Relaxed structures from a DFT study of cyclo[C(CH2CH3)(SiI)CHCHCHCH] adsorbed on Ru/Si-terminated CsCl-type RuSi(110)

They can include metastable forms and reference structures, such as a clean host or a free molecule. Learned potentials proposed many of the starting structures, and made any amorphous part.

A slab (C7H9IRu32Si33), relaxed in rev-vdW-DF2 with the first 32 atoms held:
82
Lattice="10.1525 0 0 -3.3842 9.5719 0 0 0 25" pbc="T T F"
Ru 0.846 1.196 6
Si 3.384 1.196 6
Ru 5.922 1.196 6
Si 8.46 1.196 6
Si 0 3.59 6
Ru 2.538 3.59 6
Si 5.076 3.59 6
Ru 7.614 3.59 6
Ru -0.846 5.982 6
Si 1.692 5.982 6
Ru 4.23 5.982 6
Si 6.768 5.982 6
Si -1.692 8.375 6
Ru 0.846 8.375 6
Si 3.384 8.375 6
Ru 5.922 8.375 6
Si 0 0 8.072
Ru 2.538 0 8.072
Si 5.076 0 8.072
Ru 7.614 0 8.072
Ru -0.846 2.393 8.072
Si 1.692 2.393 8.072
Ru 4.23 2.393 8.072
Si 6.768 2.393 8.072
Si -1.692 4.786 8.072
Ru 0.846 4.786 8.072
Si 3.384 4.786 8.072
Ru 5.922 4.786 8.072
Ru -2.538 7.179 8.072
Si 0 7.179 8.072
Ru 2.538 7.179 8.072
Si 5.076 7.179 8.072
Ru 0.799 1.227 10.145
Ru 5.928 1.207 10.075
Ru 2.513 3.611 10.114
Ru 4.269 5.949 10.126
Ru -0.848 5.986 10.144
Ru 5.977 8.346 10.121
Ru 0.832 8.37 10.069
Si 3.402 1.196 10.159
Si 8.446 1.187 10.167
Si 0.02 3.584 10.224
Si 5.06 3.585 10.211
Ru 7.608 3.578 10.151
Si 1.717 6.014 10.165
Si 6.756 5.992 10.213
Si -1.676 8.388 10.207
Si 3.362 8.4 10.158
Si 8.377 4.813 12.046
Ru 2.575 0.043 12.117
Ru 4.231 2.356 12.122
Ru 2.54 7.232 12.102
Ru 4.237 9.564 12.098
Si 6.713 2.349 12.226
Ru 0.871 4.782 12.224
Si 3.367 4.771 12.249
Si 0.027 7.222 12.222
Si 5.019 7.219 12.166
Si -3.363 9.553 12.181
Si 1.739 2.401 12.274
Ru 9.265 2.445 12.311
Ru 5.934 4.844 12.33
Ru 7.619 7.148 12.315
Si 5.099 0.014 12.453
Si -0.446 4.262 14.073
C 5.886 5.732 14.416
C 6.705 6.978 14.388
C 6.771 4.625 14.517
C -2.073 6.62 14.489
H 6.296 7.935 14.713
H 4.858 5.729 14.782
H 6.448 3.658 14.906
C 8.164 5.149 14.899
H -1.332 7.326 14.868
I 9.453 1.849 15.091
C 8.269 5.081 16.453
H 0.292 4.956 16.659
H 8.089 4.04 16.768
H -0.342 6.611 16.75
H 7.44 5.683 16.867
C -0.552 5.567 17.022
H -0.556 5.5 18.119

A slab (C7H9IRu32Si33), relaxed in rev-vdW-DF2 with the first 32 atoms held:
82
Lattice="10.1525 0 0 -3.3842 9.5719 0 0 0 25" pbc="T T F"
Ru 0.846 1.196 6
Si 3.384 1.196 6
Ru 5.922 1.196 6
Si 8.46 1.196 6
Si 0 3.59 6
Ru 2.538 3.59 6
Si 5.076 3.59 6
Ru 7.614 3.59 6
Ru -0.846 5.982 6
Si 1.692 5.982 6
Ru 4.23 5.982 6
Si 6.768 5.982 6
Si -1.692 8.375 6
Ru 0.846 8.375 6
Si 3.384 8.375 6
Ru 5.922 8.375 6
Si 0 0 8.072
Ru 2.538 0 8.072
Si 5.076 0 8.072
Ru 7.614 0 8.072
Ru -0.846 2.393 8.072
Si 1.692 2.393 8.072
Ru 4.23 2.393 8.072
Si 6.768 2.393 8.072
Si -1.692 4.786 8.072
Ru 0.846 4.786 8.072
Si 3.384 4.786 8.072
Ru 5.922 4.786 8.072
Ru -2.538 7.179 8.072
Si 0 7.179 8.072
Ru 2.538 7.179 8.072
Si 5.076 7.179 8.072
Ru 0.862 1.173 10.116
Ru 5.954 1.191 10.118
Ru 2.564 3.581 10.116
Si 5.096 3.619 10.148
Ru 7.611 3.588 10.086
Ru -0.845 5.988 10.087
Ru 4.187 6.007 10.132
Ru 0.854 8.355 10.122
Ru 5.884 8.409 10.137
Si 3.361 1.21 10.213
Si 8.474 1.208 10.211
Si -0.005 3.592 10.16
Si 1.686 5.965 10.209
Si 6.785 5.968 10.184
Si -1.717 8.346 10.155
Si 3.394 8.37 10.212
Si 1.734 9.549 12.036
Ru -0.842 2.43 12.124
Ru 0.814 4.765 12.124
Ru 5.907 4.766 12.118
Ru -2.531 7.186 12.122
Ru 2.564 0.003 12.209
Ru 4.251 2.35 12.194
Si 5.128 7.135 12.152
Si 0.033 0.042 12.289
Si 1.669 2.404 12.276
Si 6.774 2.403 12.266
Si 3.358 4.74 12.282
Si 8.441 4.794 12.323
Si -0.01 7.173 12.252
Ru 2.542 7.222 12.303
Ru 4.191 9.553 12.318
Si 3.835 0.858 14.094
C 3.367 7.468 14.394
C 4.212 8.696 14.411
C 6.735 0.251 14.502
C 2.003 7.866 14.466
H 3.744 6.509 14.754
H 1.233 7.184 14.826
H 5.239 8.682 14.777
H 7.082 1.212 14.889
C 1.941 9.341 14.877
I 2.678 2.137 15.96
C 1.892 9.355 16.442
H -0.211 8.734 16.578
H 5.221 0.831 16.776
H 2.857 8.96 16.805
H 0.954 7.462 17.011
C 0.755 8.541 17.066
H 0.643 8.805 18.127

A slab (C7H9IRu32Si33), relaxed in rev-vdW-DF2 with the first 32 atoms held:
82
Lattice="10.1525 0 0 -3.3842 9.5719 0 0 0 25" pbc="T T F"
Ru 0.846 1.196 6
Si 3.384 1.196 6
Ru 5.922 1.196 6
Si 8.46 1.196 6
Si 0 3.59 6
Ru 2.538 3.59 6
Si 5.076 3.59 6
Ru 7.614 3.59 6
Ru -0.846 5.982 6
Si 1.692 5.982 6
Ru 4.23 5.982 6
Si 6.768 5.982 6
Si -1.692 8.375 6
Ru 0.846 8.375 6
Si 3.384 8.375 6
Ru 5.922 8.375 6
Si 0 0 8.072
Ru 2.538 0 8.072
Si 5.076 0 8.072
Ru 7.614 0 8.072
Ru -0.846 2.393 8.072
Si 1.692 2.393 8.072
Ru 4.23 2.393 8.072
Si 6.768 2.393 8.072
Si -1.692 4.786 8.072
Ru 0.846 4.786 8.072
Si 3.384 4.786 8.072
Ru 5.922 4.786 8.072
Ru -2.538 7.179 8.072
Si 0 7.179 8.072
Ru 2.538 7.179 8.072
Si 5.076 7.179 8.072
Ru 0.874 1.188 10.116
Ru 5.919 1.195 10.087
Ru 2.494 3.615 10.135
Ru 7.615 3.593 10.087
Ru -0.834 5.958 10.119
Ru 4.192 6.016 10.135
Ru 0.874 8.373 10.119
Ru 5.939 8.352 10.116
Si 3.405 1.228 10.151
Si 8.457 1.199 10.16
Si -0.006 3.572 10.21
Si 5.095 3.577 10.184
Si 1.701 5.976 10.212
Si 6.746 5.953 10.151
Si -1.713 8.391 10.213
Si 3.398 8.387 10.21
Si 0.039 7.151 12.034
Ru 7.622 0.037 12.124
Ru 4.22 2.378 12.12
Ru 9.274 2.374 12.124
Ru 5.934 4.8 12.12
Si 3.44 4.747 12.151
Ru -2.5 7.176 12.202
Ru -0.83 9.537 12.201
Si 5.08 0.01 12.26
Si 10.133 0.014 12.278
Si 1.665 2.346 12.286
Si 6.752 2.405 12.322
Ru 0.849 4.83 12.311
Si 8.453 4.779 12.261
Ru 2.499 7.162 12.311
Si 5.112 7.221 12.286
Si -1.228 8.048 14.09
C 1.675 5.082 14.396
C 2.536 6.301 14.396
C 0.319 5.499 14.496
C 1.691 7.439 14.496
H 2.044 4.121 14.758
H 3.565 6.273 14.758
H -0.459 4.835 14.88
C 0.281 6.981 14.883
H 2.058 8.394 14.879
I -2.618 9.034 15.972
C 0.176 7.056 16.445
H -0.823 6.69 16.73
H 0.198 8.121 16.729
H 1.212 5.221 17.074
H 2.25 6.667 17.066
C 1.231 6.304 17.261
H 1.027 6.457 18.331

A slab (C7H9IRu32Si33), relaxed in rev-vdW-DF2 with the first 32 atoms held:
82
Lattice="10.1525 0 0 -3.3842 9.5719 0 0 0 25" pbc="T T F"
Ru 0.846 1.196 6
Si 3.384 1.196 6
Ru 5.922 1.196 6
Si 8.46 1.196 6
Si 0 3.59 6
Ru 2.538 3.59 6
Si 5.076 3.59 6
Ru 7.614 3.59 6
Ru -0.846 5.982 6
Si 1.692 5.982 6
Ru 4.23 5.982 6
Si 6.768 5.982 6
Si -1.692 8.375 6
Ru 0.846 8.375 6
Si 3.384 8.375 6
Ru 5.922 8.375 6
Si 0 0 8.072
Ru 2.538 0 8.072
Si 5.076 0 8.072
Ru 7.614 0 8.072
Ru -0.846 2.393 8.072
Si 1.692 2.393 8.072
Ru 4.23 2.393 8.072
Si 6.768 2.393 8.072
Si -1.692 4.786 8.072
Ru 0.846 4.786 8.072
Si 3.384 4.786 8.072
Ru 5.922 4.786 8.072
Ru -2.538 7.179 8.072
Si 0 7.179 8.072
Ru 2.538 7.179 8.072
Si 5.076 7.179 8.072
Ru 0.899 1.167 10.118
Ru 5.911 1.191 10.068
Ru 2.492 3.621 10.143
Ru 7.621 3.601 10.076
Ru 4.204 6.006 10.118
Ru 5.963 8.34 10.128
Ru 0.846 8.377 10.145
Si 3.402 1.208 10.202
Si 8.438 1.22 10.159
Si -0.015 3.581 10.166
Si 5.094 3.589 10.158
Ru -0.852 5.974 10.151
Si 1.713 5.981 10.225
Si 6.754 5.978 10.213
Si -1.704 8.382 10.214
Si 3.407 8.404 10.17
Ru 7.618 0.05 12.104
Ru -0.84 2.383 12.098
Ru 4.267 2.436 12.114
Ru 5.921 4.748 12.123
Si -0.076 7.203 12.057
Si 5.106 0.045 12.219
Si 10.096 0.038 12.165
Si 1.717 2.369 12.168
Si 8.403 4.745 12.221
Ru 2.555 7.174 12.237
Ru 0.799 4.836 12.304
Si 3.429 4.793 12.272
Ru -2.523 7.234 12.336
Si 5.059 7.165 12.252
Ru -0.843 9.538 12.307
Si 6.789 2.404 12.457
Si 1.24 6.64 14.107
C -2.571 8.147 14.422
C -1.737 9.383 14.368
C -0.364 9.003 14.452
C -1.703 7.031 14.551
H 1.258 0.771 14.71
H 3.771 0.122 14.844
H 6.549 8.166 14.774
H -2.048 6.068 14.928
C -0.305 7.541 14.921
I 0.98 4.15 14.997
C -0.201 7.677 16.482
H 0.764 8.165 16.709
H -0.982 8.408 16.762
H -1.252 5.852 17.095
H 0.507 5.782 17.332
C -0.366 6.444 17.366
H -0.491 6.767 18.41
